Relaxed structures from a DFT study of a Si vacancy near the interface of SiO2 on the polar faces of 4H-SiC

They can include metastable forms and reference structures, such as a clean host or a free molecule. Learned potentials proposed many of the starting structures, and made any amorphous part.

A periodic cell (C91H8O63Si119, charge +2), relaxed in r2SCAN:
281
Lattice="11.0972 0 0 -0.4268 11.089 0 -0.8096 0.6209 25.9901" pbc="T T T"
C 4.048 4.625 0.508
C 4.916 1.624 0.636
C 3.158 7.614 0.635
C 7.942 1.028 0.732
C 0.954 5.288 0.725
C 6.144 6.852 0.702
C 8.262 9.013 0.701
C 10.834 0.098 0.755
C 1.869 2.369 0.752
C 9.996 3.036 0.778
C 7.016 3.877 0.777
C 9.165 6.052 0.816
C 0.167 8.275 0.802
C 5.288 9.802 0.776
C 2.301 10.545 0.75
Si 3.609 2.886 1.222
Si 2.737 5.841 1.163
Si 6.578 2.162 1.34
Si 5.723 5.118 1.29
Si 7.838 7.308 1.348
Si 4.863 8.072 1.329
Si 1.879 8.804 1.337
Si 7.017 10.307 1.259
Si 4.017 11.03 1.347
Si 1.442 0.647 1.366
Si 0.588 3.564 1.373
Si 8.72 4.302 1.384
Si -0.243 6.571 1.43
Si 9.967 9.486 1.369
Si 9.616 1.35 1.485
C 2.729 5.828 3.126
C 6.573 2.136 3.233
C 3.599 2.883 3.158
C 5.709 5.096 3.196
C 7.856 7.303 3.236
C 4.859 8.057 3.217
C 1.883 8.789 3.232
C 7.013 10.295 3.188
C 4.014 11.021 3.234
C 1.447 0.653 3.254
C 9.58 1.372 3.326
C 0.597 3.593 3.26
C 8.716 4.339 3.263
C -0.243 6.555 3.289
C 9.98 9.505 3.257
Si 6.149 0.413 3.847
Si 3.162 1.164 3.841
Si 5.287 3.371 3.832
Si 2.319 4.11 3.81
Si 7.418 5.577 3.847
Si 4.426 6.324 3.814
Si 1.474 7.055 3.844
Si 6.571 8.555 3.827
Si 0.188 1.879 3.909
Si 8.277 2.617 3.881
Si 10.424 4.827 3.885
Si 9.562 7.787 3.88
Si 3.585 9.291 3.852
Si 0.598 10.011 3.869
Si 8.705 10.735 3.885
C 6.144 0.4 5.75
C 5.286 3.363 5.743
C 2.317 4.108 5.734
C 7.418 5.576 5.749
C 4.428 6.324 5.728
C 6.566 8.546 5.736
C 3.156 1.158 5.753
C 0.175 1.88 5.793
C 8.272 2.616 5.773
C 10.419 4.831 5.775
C 1.466 7.054 5.753
C 9.561 7.788 5.773
C 3.582 9.286 5.757
C 0.596 10.013 5.773
C 8.7 10.737 5.775
Si 5.703 5.092 6.35
Si 1.455 0.652 6.39
Si 9.553 1.378 6.374
Si 6.559 2.12 6.364
Si 3.585 2.876 6.375
Si 0.616 3.61 6.374
Si 8.704 4.346 6.37
Si 2.737 5.825 6.374
Si -0.244 6.557 6.371
Si 7.841 7.307 6.351
Si 4.858 8.047 6.355
Si 1.881 8.781 6.376
Si 9.986 9.513 6.385
Si 6.991 10.26 6.375
Si 4.006 11.012 6.369
C 5.698 5.092 8.248
C 7.835 7.312 8.242
C 1.446 0.652 8.295
C 9.546 1.373 8.26
C 6.551 2.111 8.26
C 3.581 2.87 8.29
C 0.618 3.607 8.267
C 8.706 4.344 8.267
C 2.732 5.823 8.29
C -0.246 6.558 8.268
C 4.856 8.044 8.266
C 1.876 8.78 8.28
C 9.982 9.513 8.285
C 6.986 10.261 8.28
C 3.996 11.01 8.275
Si 10.014 3.087 8.847
Si 6.967 3.84 8.83
Si 7.84 0.899 8.897
Si 4.849 1.638 8.923
Si 1.881 2.379 8.922
Si 4.006 4.589 8.916
Si 1.028 5.323 8.912
Si 9.126 6.102 8.852
Si 6.139 6.81 8.87
Si 3.154 7.551 8.903
Si 0.171 8.278 8.893
Si 8.265 9.023 8.878
Si 5.269 9.777 8.881
Si 2.297 10.505 8.903
Si -0.697 11.246 8.894
C 10.025 3.068 10.718
C 6.96 3.832 10.689
C 9.098 6.128 10.736
C 7.832 0.899 10.828
C 4.013 4.589 10.848
C 1.03 5.316 10.839
C 6.128 6.807 10.794
C 3.153 7.559 10.831
C 0.162 8.268 10.801
C 8.259 9.031 10.801
C 5.256 9.784 10.777
C 2.283 10.505 10.81
C -0.712 11.243 10.804
C 4.843 1.638 10.866
C 1.876 2.376 10.855
Si 8.704 4.331 11.105
Si 1.422 0.642 11.406
Si 9.54 1.393 11.438
Si 6.566 2.151 11.433
Si 5.753 5.071 11.378
Si -0.282 6.53 11.4
Si 7.781 7.346 11.418
Si 4.878 8.062 11.396
Si 1.859 8.785 11.421
Si 9.971 9.507 11.355
Si 6.96 10.245 11.387
Si 3.568 2.877 11.511
Si 0.578 3.592 11.462
Si 2.748 5.833 11.467
Si 3.976 10.993 11.457
C 8.751 4.251 12.834
C 6.286 8.81 13.154
C 9.897 9.45 13.24
C 1.386 0.615 13.301
C 5.859 5.114 13.266
C -0.262 6.466 13.318
O 8.146 6.969 13.347
C 1.826 8.785 13.339
C 9.503 1.352 13.436
C 6.579 2.176 13.36
C 0.558 3.575 13.441
C 2.828 5.88 13.385
C 4.965 8.216 13.377
C 6.792 10.174 13.364
C 3.945 10.994 13.391
C 3.551 2.897 13.517
Si 7.674 5.299 13.824
Si 0.504 9.98 13.826
Si 8.322 2.802 13.883
Si 10.203 4.72 13.867
Si 4.637 6.375 13.905
Si 1.435 7.038 13.933
Si 9.627 7.704 13.857
Si 8.581 10.653 13.891
Si 6.053 0.472 13.982
Si 3.085 1.103 13.981
Si 0.151 1.824 14.003
Si 5.333 3.424 13.973
Si 2.253 4.195 14.083
Si 3.515 9.268 14.065
C 8.723 4.361 15.173
H 1.259 7.123 15.381
O 4.888 6.256 15.533
O 9.621 7.935 15.471
O 8.688 10.435 15.538
O 5.938 0.637 15.574
O 2.822 0.756 15.591
O 5.545 3.685 15.583
O 0.372 1.623 15.675
O 2 4.504 15.693
O 3.293 8.99 15.673
O 0.213 10.1 15.68
Si 9.738 9.391 16.185
Si 1.402 0.519 16.315
H 8.684 4.414 16.258
Si 5.243 4.984 16.508
Si 6.21 0.952 17.123
Si 2.455 5.165 17.124
O 2.552 6.781 17.102
H 10.427 1.984 17.17
Si 3.159 8.286 17.151
O 7.456 1.964 17.293
O 3.944 4.611 17.387
O 6.348 5.343 17.615
O 4.887 1.647 17.749
O 9.573 9.12 17.731
O 6.121 10.59 17.736
O 4.649 8.317 17.769
O 9.992 1.581 17.931
O 1.161 11.462 17.884
O 2.094 9.102 18.062
Si 8.609 2.267 18.398
O 1.567 4.62 18.35
O 8.806 3.884 18.494
O 7.142 8.328 18.542
Si 5.788 9.213 18.5
O 9.174 6.599 18.604
Si 8.732 8.152 18.786
Si 1.582 10.314 19.017
Si 4.636 2.336 19.206
Si 5.982 5.161 19.231
O 3.067 2.678 19.376
Si 8.832 5.222 19.427
O 5.563 3.619 19.47
Si 1.935 3.776 19.709
H 4.942 6.092 19.662
O 8.162 1.545 19.773
O 0.239 10.07 19.848
O 5.214 9.634 19.943
O 7.35 5.441 20.043
O 2.762 10.645 20.07
O 0.573 3.058 20.21
O 9.123 8.708 20.233
O 5.129 1.223 20.26
O 9.897 4.979 20.603
Si 4.299 10.791 20.616
O 2.458 4.763 20.901
Si -0.958 9.779 20.904
Si 8.69 1.265 21.284
Si -0.479 3.692 21.291
O 9.294 11.097 21.3
O 9.526 2.592 21.701
O 1.041 6.785 21.779
O 7.396 1.013 22.236
Si 1.66 5.341 22.201
O -0.307 9.074 22.195
O 4.646 10.677 22.182
O 0.432 4.291 22.504
Si 0.154 7.666 22.815
Si 5.675 11.566 23.086
O 9.937 6.786 23.209
O 2.537 5.588 23.532
O 5.208 1.584 23.813
O 8.813 4.447 24.094
O 1.097 7.919 24.108
O 4.05 3.7 24.204
O 9.734 2.011 24.298
O 5.089 5.974 24.324
O 3.917 8.159 24.273
O 6.654 8.255 24.273
O 2.382 10.102 24.327
O 8.714 10.346 24.33
O 6.186 10.686 24.323
O -0.01 11.236 24.324
O 2.611 1.567 24.357
Si 9.563 5.863 24.477
Si 3.674 5.183 24.616
Si 4.056 2.204 24.737
Si 5.31 7.505 24.822
Si 2.428 8.551 24.779
Si 7.314 9.662 24.838
Si 1.49 11.304 24.895
Si 9.621 11.611 24.878
Si 8.778 3.107 25.037
O 7.421 2.134 25.325
O -0.118 5.649 25.288
O 8.518 6.75 25.356
H 0.977 3.001 25.647
H 6.24 4.488 25.672
H -0.663 8.849 25.697
H 4.446 10.43 25.673

A periodic cell (C91H8O63Si119), relaxed in r2SCAN:
281
Lattice="11.0972 0 0 -0.4268 11.089 0 -0.8096 0.6209 25.9901" pbc="T T T"
C 4.043 4.63 0.507
C 4.916 1.636 0.649
C 3.127 7.612 0.573
C 7.948 1.033 0.738
C 0.954 5.295 0.726
C 6.134 6.861 0.682
C 8.262 9.019 0.7
C 10.839 0.105 0.757
C 1.875 2.378 0.761
C 10.003 3.043 0.783
C 7.021 3.886 0.771
C 9.166 6.06 0.809
C 0.164 8.282 0.795
C 5.284 9.813 0.777
C 2.302 10.557 0.754
Si 3.613 2.897 1.242
Si 2.735 5.848 1.165
Si 6.585 2.172 1.346
Si 5.724 5.127 1.287
Si 7.834 7.314 1.343
Si 4.846 8.079 1.304
Si 1.877 8.811 1.327
Si 7.018 10.314 1.267
Si 1.447 0.657 1.379
Si 0.594 3.572 1.384
Si 8.727 4.311 1.388
Si -0.241 6.58 1.433
Si 9.969 9.493 1.374
Si 4.019 11.041 1.36
Si 9.623 1.357 1.495
C 2.747 5.841 3.122
C 6.591 2.15 3.234
C 3.615 2.898 3.169
C 5.725 5.109 3.191
C 7.869 7.314 3.227
C 4.865 8.067 3.199
C 1.901 8.8 3.22
C 7.028 10.309 3.189
C 4.028 11.036 3.24
C 1.464 0.667 3.261
C 9.6 1.384 3.33
C 0.617 3.606 3.264
C 8.733 4.35 3.262
C -0.225 6.567 3.287
C 9.997 9.518 3.256
Si 5.308 3.385 3.846
Si 2.338 4.125 3.828
Si 4.446 6.338 3.82
Si 1.497 7.07 3.849
Si 6.584 8.567 3.826
Si 6.166 0.429 3.86
Si 3.181 1.179 3.862
Si 0.208 1.893 3.927
Si 8.297 2.626 3.891
Si 10.444 4.84 3.894
Si 7.436 5.589 3.852
Si 9.579 7.8 3.884
Si 3.602 9.304 3.859
Si 0.62 10.023 3.877
Si 8.724 10.748 3.898
C 2.349 4.128 5.747
C 7.451 5.591 5.745
C 4.464 6.341 5.729
C 1.509 7.073 5.747
C 6.595 8.564 5.729
C 6.173 0.422 5.753
C 3.188 1.177 5.769
C 0.206 1.896 5.805
C 8.304 2.624 5.773
C 5.32 3.381 5.75
C 10.452 4.846 5.773
C 9.596 7.805 5.766
C 3.614 9.305 5.758
C 0.635 10.029 5.773
C 8.733 10.754 5.781
Si 1.488 0.668 6.415
Si 9.587 1.393 6.404
Si 6.594 2.14 6.391
Si 3.622 2.898 6.403
Si 0.647 3.627 6.399
Si 8.737 4.351 6.373
Si 5.741 5.109 6.369
Si 2.778 5.846 6.397
Si -0.198 6.578 6.369
Si 7.874 7.325 6.357
Si 4.891 8.068 6.369
Si 1.919 8.797 6.398
Si 10.027 9.531 6.393
Si 7.019 10.282 6.387
Si 4.042 11.03 6.395
C 8.75 4.344 8.245
C -0.175 6.582 8.242
C 7.888 7.333 8.234
C 1.492 0.673 8.309
C 9.593 1.39 8.287
C 6.599 2.138 8.281
C 3.633 2.898 8.309
C 0.659 3.627 8.285
C 5.751 5.113 8.255
C 2.791 5.848 8.305
C 4.902 8.07 8.263
C 1.927 8.798 8.296
C 10.04 9.538 8.273
C 7.022 10.292 8.272
C 4.046 11.03 8.293
Si 9.204 6.09 8.794
Si 7.884 0.919 8.938
Si 1.932 2.402 8.949
Si 10.052 3.108 8.89
Si 7.021 3.87 8.871
Si 1.087 5.347 8.931
Si 6.175 6.836 8.881
Si 3.217 7.576 8.949
Si 0.217 8.3 8.916
Si 8.32 9.075 8.865
Si 5.321 9.79 8.92
Si 2.346 10.526 8.932
Si -0.647 11.257 8.933
Si 4.901 1.661 8.958
Si 4.07 4.62 8.958
C 9.224 6.094 10.623
C 7.028 3.87 10.734
C 8.317 9.088 10.735
C 10.065 3.096 10.769
C 1.109 5.338 10.845
C 6.204 6.855 10.776
C 0.215 8.288 10.821
C 5.315 9.801 10.813
C 2.341 10.528 10.819
C -0.651 11.25 10.841
C 7.885 0.92 10.86
C 4.904 1.667 10.885
C 1.943 2.406 10.857
C 4.107 4.637 10.887
C 3.242 7.59 10.871
Si 8.761 4.381 11.191
Si 7.946 7.328 11.156
Si 1.489 0.669 11.441
Si -0.215 6.537 11.408
Si 10.012 9.51 11.441
Si 9.599 1.4 11.483
Si 6.626 2.183 11.484
Si 3.641 2.923 11.533
Si 0.645 3.615 11.482
Si 5.861 5.14 11.477
Si 2.823 5.868 11.509
Si 4.971 8.101 11.523
Si 1.922 8.809 11.458
Si 7.006 10.265 11.456
Si 4.032 11.015 11.489
O 8.127 7.314 12.755
C 8.78 4.384 12.936
C 1.464 0.651 13.299
C -0.26 6.486 13.32
C 1.886 8.813 13.335
C 6.886 10.265 13.343
C 9.583 1.377 13.449
C 6.635 2.227 13.412
C 0.638 3.592 13.427
C 5.966 5.191 13.4
C 2.863 5.921 13.422
C 9.942 9.436 13.39
C 3.998 11.022 13.402
C 3.634 2.959 13.498
C 5.072 8.221 13.505
Si 9.413 7.607 13.734
Si 8.405 2.815 13.91
Si 10.292 4.709 13.909
Si 1.433 7.092 13.926
Si 0.588 10.011 13.947
Si 8.625 10.695 13.94
Si 6.127 0.486 13.964
Si 3.163 1.174 13.975
Si 0.226 1.846 14.014
Si 5.407 3.489 14.025
Si 4.693 6.432 14.003
Si 2.311 4.227 14.076
C 6.314 9.001 14.139
Si 3.584 9.27 14.072
Si 7.844 5.371 14.194
O 8.568 6.779 14.933
C 8.875 4.094 15.263
H 1.224 7.183 15.37
O 8.355 10.297 15.535
O 5.963 0.564 15.58
O 2.959 1.059 15.605
O 4.869 6.288 15.644
Si 7.335 9.001 15.62
O 0.652 10.225 15.592
O 0.409 1.662 15.682
O 5.515 3.703 15.67
O 2.016 4.514 15.693
O 3.327 9.006 15.698
Si 1.538 0.577 16.236
H 8.926 4.037 16.344
Si 5.202 5.005 16.588
O 7.82 8.247 16.961
Si 6.19 0.746 17.144
Si 2.395 5.192 17.126
O 2.407 6.81 17.115
Si 3.056 8.301 17.145
H 10.383 1.741 17.188
O 7.413 1.778 17.308
O 3.884 4.67 17.459
O 6.278 5.38 17.731
O 6.098 10.334 17.732
O 1.704 0.51 17.831
O 4.878 1.361 17.875
O 4.503 8.201 17.86
O 9.953 1.484 18.015
O 2.083 9.175 18.103
Si 8.541 2.139 18.403
O 1.499 4.636 18.355
O 8.67 3.753 18.534
Si 8.176 7.897 18.522
O 8.87 6.435 18.634
Si 5.557 9.1 18.672
Si 1.53 10.44 18.953
Si 4.561 2.243 19.204
O 6.71 8.09 19.193
O 3.002 2.643 19.258
Si 5.873 5.076 19.312
O 9.137 8.893 19.346
O 5.51 3.509 19.369
Si 8.668 5.064 19.487
Si 1.886 3.726 19.656
O 0.134 10.249 19.695
O 8.022 1.462 19.779
H 4.81 5.933 19.825
O 4.908 9.741 19.972
O 0.533 2.995 20.162
O 7.221 5.239 20.195
O 2.55 10.76 20.184
O 4.942 1.305 20.456
Si 9.968 9.683 20.489
O 9.782 4.83 20.63
Si 4.073 10.871 20.733
O 2.44 4.626 20.914
Si 8.602 1.115 21.242
O 9.052 10.842 21.163
Si -0.526 3.555 21.265
O 9.557 2.369 21.664
O 1 6.64 21.705
O -0.563 8.772 21.713
O 7.334 0.944 22.248
Si 1.616 5.219 22.188
O 4.514 10.673 22.275
O 0.384 4.168 22.485
Si 0.079 7.608 22.617
Si 5.613 11.541 23.112
O 9.915 6.743 23.177
O 2.466 5.532 23.535
O 5.208 1.592 23.862
O 1.051 8.061 23.859
O 8.817 4.442 24.104
O 4.051 3.706 24.209
O 3.878 8.154 24.23
O 9.756 2.021 24.308
O 5.045 5.985 24.301
O 6.635 8.255 24.265
O 2.396 10.138 24.335
O 8.694 10.364 24.327
O 6.15 10.67 24.346
O -0.014 11.216 24.324
O 2.594 1.593 24.369
Si 9.567 5.863 24.473
Si 3.639 5.182 24.61
Si 2.372 8.561 24.688
Si 4.044 2.218 24.759
Si 5.277 7.514 24.8
Si 7.3 9.664 24.839
Si 1.484 11.322 24.903
Si 9.62 11.614 24.882
Si 8.79 3.106 25.048
O 7.441 2.127 25.33
O -0.103 5.695 25.277
O 8.522 6.755 25.348
H 0.988 3.012 25.656
H 6.246 4.495 25.667
H -0.668 8.853 25.69
H 4.439 10.455 25.675

A periodic cell (C91H8O63Si119, charge -2, net moment 2 μB), relaxed in r2SCAN:
281
Lattice="11.0972 0 0 -0.4268 11.089 0 -0.8096 0.6209 25.9901" pbc="T T T"
C 4.05 4.617 0.499
C 4.923 1.61 0.621
C 3.159 7.614 0.637
C 7.938 1.033 0.725
C 1.865 2.367 0.745
C 0.952 5.287 0.719
C 6.139 6.85 0.703
C 8.254 9.019 0.691
C 2.298 10.545 0.746
C 10.83 0.099 0.754
C 9.989 3.039 0.773
C 7.011 3.876 0.778
C 9.163 6.054 0.805
C 0.162 8.276 0.795
C 5.285 9.799 0.769
Si 3.61 2.877 1.215
Si 2.736 5.837 1.163
Si 6.572 2.16 1.344
Si 5.718 5.117 1.297
Si 7.833 7.311 1.347
Si 4.86 8.072 1.336
Si 1.874 8.805 1.339
Si 7.011 10.309 1.261
Si 4.014 11.027 1.349
Si 1.438 0.646 1.369
Si 0.582 3.564 1.373
Si 8.715 4.304 1.385
Si -0.247 6.571 1.428
Si 9.96 9.487 1.369
Si 9.61 1.352 1.484
C 3.591 2.879 3.146
C 2.719 5.827 3.116
C 1.437 0.652 3.248
C 6.562 2.135 3.228
C 0.587 3.592 3.25
C 5.697 5.097 3.192
C 7.846 7.305 3.227
C 4.848 8.059 3.215
C 1.871 8.791 3.225
C 9.967 9.506 3.249
C 7.002 10.298 3.181
C 4.004 11.02 3.229
C 9.569 1.372 3.318
C 8.705 4.341 3.255
C -0.253 6.557 3.279
Si 5.276 3.37 3.839
Si 2.309 4.107 3.813
Si 4.415 6.326 3.823
Si 1.463 7.056 3.849
Si 6.56 8.557 3.837
Si 6.138 0.412 3.859
Si 3.152 1.163 3.851
Si 0.177 1.879 3.914
Si 8.266 2.617 3.887
Si 10.414 4.829 3.888
Si 7.406 5.58 3.855
Si 9.549 7.79 3.887
Si 3.572 9.293 3.863
Si 0.583 10.012 3.878
Si 8.692 10.735 3.894
C 6.128 0.399 5.747
C 5.27 3.364 5.734
C 2.303 4.108 5.72
C 7.401 5.58 5.741
C 4.409 6.327 5.72
C 1.448 7.058 5.741
C 6.547 8.549 5.731
C 3.14 1.158 5.751
C 0.159 1.881 5.783
C 8.257 2.615 5.762
C 10.403 4.834 5.762
C 9.541 7.792 5.765
C 3.56 9.29 5.751
C 0.573 10.016 5.768
C 8.68 10.737 5.77
Si 1.435 0.654 6.409
Si 9.537 1.376 6.387
Si 6.543 2.12 6.378
Si 3.569 2.878 6.39
Si 0.6 3.612 6.38
Si 8.687 4.345 6.376
Si 5.684 5.095 6.363
Si 2.716 5.825 6.385
Si -0.263 6.563 6.38
Si 7.82 7.312 6.371
Si 4.837 8.053 6.372
Si 1.856 8.785 6.392
Si 9.962 9.515 6.41
Si 6.972 10.259 6.403
Si 3.991 11.011 6.393
C 9.529 1.368 8.249
C 6.531 2.111 8.25
C 0.598 3.611 8.247
C 8.686 4.339 8.244
C 5.674 5.096 8.236
C -0.274 6.569 8.248
C 7.805 7.316 8.238
C 1.423 0.656 8.293
C 3.563 2.874 8.282
C 2.698 5.824 8.271
C 4.825 8.052 8.254
C 1.84 8.788 8.27
C 9.949 9.516 8.291
C 6.963 10.261 8.288
C 3.978 11.01 8.278
Si 9.999 3.079 8.85
Si 6.944 3.843 8.838
Si 9.1 6.099 8.849
Si 7.824 0.903 8.921
Si 4.832 1.64 8.946
Si 1.861 2.388 8.938
Si 3.979 4.6 8.933
Si 0.986 5.332 8.923
Si 6.102 6.82 8.893
Si 3.116 7.554 8.911
Si 0.134 8.285 8.925
Si 8.234 9.021 8.938
Si 5.25 9.773 8.927
Si 2.276 10.509 8.926
Si 10.378 11.242 8.929
C 10.021 3.05 10.694
C 6.937 3.837 10.676
C 9.076 6.099 10.695
C 7.826 0.91 10.817
C 1.861 2.394 10.838
C 3.98 4.611 10.835
C 0.963 5.33 10.814
C 6.078 6.824 10.767
C 3.094 7.563 10.779
C 0.11 8.278 10.811
C 8.214 9.006 10.84
C 5.237 9.774 10.811
C 2.265 10.512 10.806
C -0.728 11.236 10.819
C 4.828 1.645 10.86
Si 8.697 4.311 11.091
Si 1.414 0.657 11.431
Si 5.724 5.094 11.4
Si -0.352 6.547 11.445
Si 1.818 8.785 11.438
Si 9.535 1.391 11.474
Si 6.555 2.16 11.456
Si 3.558 2.903 11.518
Si 0.559 3.607 11.476
Si 2.687 5.857 11.475
Si 7.764 7.254 11.459
Si 4.791 8.043 11.46
Si 9.927 9.508 11.456
Si 6.938 10.259 11.462
Si 3.967 10.993 11.489
C 8.806 4.199 12.8
C 5.897 5.09 13.242
C 1.417 0.658 13.283
C 2.5 5.851 13.287
C 4.694 8.033 13.288
C 1.776 8.803 13.304
C 9.9 9.505 13.333
C 6.977 10.494 13.288
C 6.561 2.213 13.367
C 0.553 3.594 13.438
C -0.458 6.546 13.352
C 7.702 7.094 13.363
C 3.955 10.984 13.396
C 9.555 1.393 13.454
C 3.56 2.938 13.468
Si 7.72 5.256 13.749
Si 8.34 2.795 13.884
Si 10.192 4.739 13.866
Si 1.285 7.082 13.909
Si 0.527 10.021 13.919
Si 6.08 0.476 13.979
Si 3.118 1.15 13.966
Si 0.187 1.853 14.018
Si 5.319 3.5 13.966
Si 2.243 4.22 14.05
Si 5.808 6.832 13.979
Si 9.335 7.786 13.953
Si 3.495 9.188 14.014
Si 8.649 10.731 14.006
C 8.727 4.299 15.134
H 1.127 7.163 15.36
O 6.021 0.61 15.587
O 2.925 1.026 15.596
O 5.556 3.745 15.578
O 5.626 6.42 15.571
O 9.19 7.934 15.566
O 3.311 9.057 15.64
O 0.61 10.209 15.564
O 8.621 10.511 15.633
O 0.404 1.648 15.679
O 2.099 4.461 15.689
Si 1.515 0.532 16.242
H 8.679 4.361 16.217
Si 8.409 9.088 16.435
Si 5.499 5.091 16.492
O 6.871 8.777 16.713
Si 2.563 5.24 17.039
O 2.497 6.844 16.967
Si 6.275 0.979 17.128
H 10.421 1.706 17.071
Si 3.178 8.319 17.089
O 7.514 2.024 17.283
O 4.112 4.914 17.306
O 4.955 1.753 17.699
O 6.537 5.189 17.726
O 4.65 8.217 17.689
O 1.258 11.507 17.84
O 10.047 1.509 17.944
O 9.198 9.055 17.863
O 6.163 10.744 17.943
O 2.151 9.111 18.07
Si 5.947 9.103 18.223
O 1.734 4.675 18.318
Si 8.686 2.23 18.377
O 8.938 3.828 18.574
O 9.133 6.524 18.745
Si 8.63 8.056 19.011
Si 1.609 10.347 18.953
O 7.035 8.197 19.121
Si 4.659 2.31 19.185
O 3.082 2.639 19.343
Si 6.03 5.114 19.295
Si 8.844 5.138 19.521
O 5.478 3.627 19.583
Si 2.005 3.785 19.646
H 5.051 6.127 19.671
O 5.08 9.548 19.693
O 8.223 1.533 19.773
O 0.246 10.087 19.786
O 0.622 3.099 20.149
O 2.719 10.694 20.089
O 5.151 1.176 20.211
O 7.376 5.253 20.193
O 9.291 8.527 20.409
Si 4.327 10.701 20.452
O 9.908 4.934 20.722
O 2.517 4.732 20.896
Si -0.866 9.734 20.891
Si 8.747 1.205 21.255
Si -0.415 3.635 21.283
O 9.309 11.005 21.306
O 9.65 2.484 21.712
O 1.074 6.733 21.791
O 4.731 10.594 22.051
O 7.448 1.002 22.233
Si 1.705 5.286 22.182
O -0.131 9.113 22.211
O 0.508 4.213 22.513
Si 0.21 7.661 22.796
Si 5.681 11.512 22.978
O 9.967 6.819 23.213
O 2.573 5.537 23.526
O 5.178 1.506 23.739
O 8.817 4.459 24.088
O 1.137 7.864 24.12
O 4.137 3.682 24.221
O 9.725 2.021 24.316
O 5.104 5.976 24.328
O 3.93 8.168 24.281
O 6.665 8.245 24.285
O 2.368 10.095 24.328
O 8.717 10.35 24.338
O 6.18 10.673 24.272
O -0.012 11.257 24.327
O 2.615 1.572 24.358
Si 9.577 5.877 24.458
Si 3.703 5.158 24.613
Si 4.089 2.169 24.707
Si 5.316 7.505 24.826
Si 2.437 8.546 24.783
Si 7.304 9.673 24.823
Si 1.489 11.309 24.891
Si 9.616 11.619 24.88
Si 8.765 3.12 25.033
O 7.396 2.157 25.315
O -0.117 5.637 25.283
O 8.531 6.754 25.347
H 0.969 2.997 25.64
H 6.231 4.485 25.674
H -0.669 8.85 25.69
H 4.448 10.429 25.666
